Relaxed structures: P4/nmm BiOI(001) on C2/m Al2O3(100)

2 cells of BiOI(001) on 2 of Al2O3(100), with [1-10] along [001]; the film is strained by +2.8% and −0.7% in the plane and +0.9% along its normal. The learned potential PET-MAD placed the film on the substrate, for up to three pairs of terminations. DFT then relaxed up to 6 Å on each side of the interface, with the rest of the substrate held and the rest of the film rigid, and the same atoms of each slab alone.

The interface (32 Al, 8 Bi, 8 I and 56 O atoms), relaxed in r2SCAN+rVV10:
104
Lattice="0 5.6097 0 -5.8057 0 0 0 0 53.76" pbc="T T F"
O -4.354 1.139 7.15
O -1.451 1.139 7.15
O -4.355 4.311 7.175
O -1.452 4.311 7.175
Al -2.902 5.534 7.408
Al 0 5.534 7.408
Al -4.354 2.719 7.988
Al -1.451 2.719 7.988
O -5.805 2.703 9.003
O -2.902 2.703 9.003
O -5.805 5.559 9.227
O -2.902 5.559 9.227
Al -4.354 5.522 10.194
Al -1.451 5.522 10.194
Al -5.805 2.798 10.885
Al -2.902 2.798 10.885
O -4.354 3.965 10.978
O -1.451 3.965 10.978
O -4.353 1.454 11.083
O -1.451 1.454 11.083
O -2.903 2.636 12.831
O 0 2.636 12.831
O -2.903 0.106 12.959
O 0 0.106 12.959
Al -4.354 1.284 13.001
Al -1.451 1.284 13.001
Al -2.903 4.162 13.769
Al 0 4.162 13.769
O -4.354 4.113 14.751
O -1.451 4.113 14.751
O -4.354 1.406 14.86
O -1.451 1.406 14.86
Al -2.903 1.357 15.841
Al 0 1.357 15.841
Al -4.354 4.235 16.61
Al -1.451 4.235 16.61
O -2.903 5.413 16.651
O 0 5.413 16.651
O -2.903 2.883 16.779
O 0 2.883 16.779
O -4.354 4.061 18.533
O -1.451 4.061 18.533
O -4.354 1.531 18.661
O -1.451 1.531 18.661
Al -2.903 2.709 18.703
Al 0 2.709 18.703
Al -4.354 5.587 19.471
Al -1.451 5.587 19.471
O -2.903 5.538 20.453
O 0 5.538 20.453
O -2.903 2.831 20.561
O 0 2.831 20.561
Al -4.354 2.782 21.543
Al -1.451 2.782 21.543
Al -2.903 0.05 22.311
Al 0 0.05 22.311
O -4.354 1.228 22.353
O -1.451 1.228 22.353
O -4.354 4.308 22.481
O -1.451 4.308 22.481
O -5.805 5.486 24.237
O -2.904 5.486 24.237
O -5.804 2.975 24.351
O -2.904 2.975 24.351
Al -4.354 4.144 24.425
Al -1.451 4.142 24.424
Al -5.803 1.417 25.128
Al -2.905 1.417 25.128
O -4.354 1.381 26.102
O -1.451 1.38 26.09
O -4.354 4.239 26.309
O -1.451 4.238 26.306
Al -2.901 4.22 27.317
Al -0.001 4.22 27.317
Al -4.354 1.406 27.926
Al -1.451 1.406 27.901
O -2.898 2.634 28.135
O -0.005 2.634 28.135
O -2.898 0.185 28.16
O -0.004 0.185 28.159
I -1.463 4.22 31.238
I -4.366 1.418 31.255
Bi -1.468 1.419 33.067
Bi -4.37 4.224 33.06
O -2.919 0.017 34.266
O -0.013 0.016 34.265
O -2.92 2.817 34.265
O -0.012 2.818 34.265
Bi -4.369 1.421 35.464
Bi -1.466 4.226 35.464
I -1.468 1.412 37.301
I -4.37 4.217 37.301
I -4.367 1.416 40.536
I -1.464 4.221 40.536
Bi -1.474 1.417 42.372
Bi -4.377 4.222 42.372
O -2.921 0.012 43.573
O -0.018 0.012 43.576
O -2.921 2.817 43.576
O -0.018 2.817 43.573
Bi -4.374 1.419 44.773
Bi -1.471 4.224 44.773
I -1.463 1.409 46.617
I -4.365 4.214 46.617

The strained slab of P4/nmm BiOI(001) alone (8 Bi, 8 I and 8 O atoms), relaxed in r2SCAN+rVV10:
24
Lattice="0 5.6097 0 -5.8057 0 0 0 0 28.8" pbc="T T F"
I -4.371 1.409 6.701
I -1.468 4.216 6.702
Bi -1.466 1.423 8.543
Bi -4.368 4.228 8.542
O -2.92 0.014 9.743
O -0.017 0.014 9.745
O -2.921 2.818 9.744
O -0.017 2.818 9.742
Bi -4.371 1.422 10.946
Bi -1.468 4.227 10.946
I -1.47 1.413 12.783
I -4.373 4.218 12.783
I -4.37 1.417 16.018
I -1.467 4.221 16.018
Bi -1.477 1.418 17.854
Bi -4.38 4.223 17.854
O -2.923 0.013 19.055
O -0.021 0.013 19.058
O -2.923 2.818 19.058
O -0.021 2.818 19.055
Bi -4.377 1.42 20.255
Bi -1.474 4.225 20.255
I -1.465 1.41 22.099
I -4.368 4.215 22.099
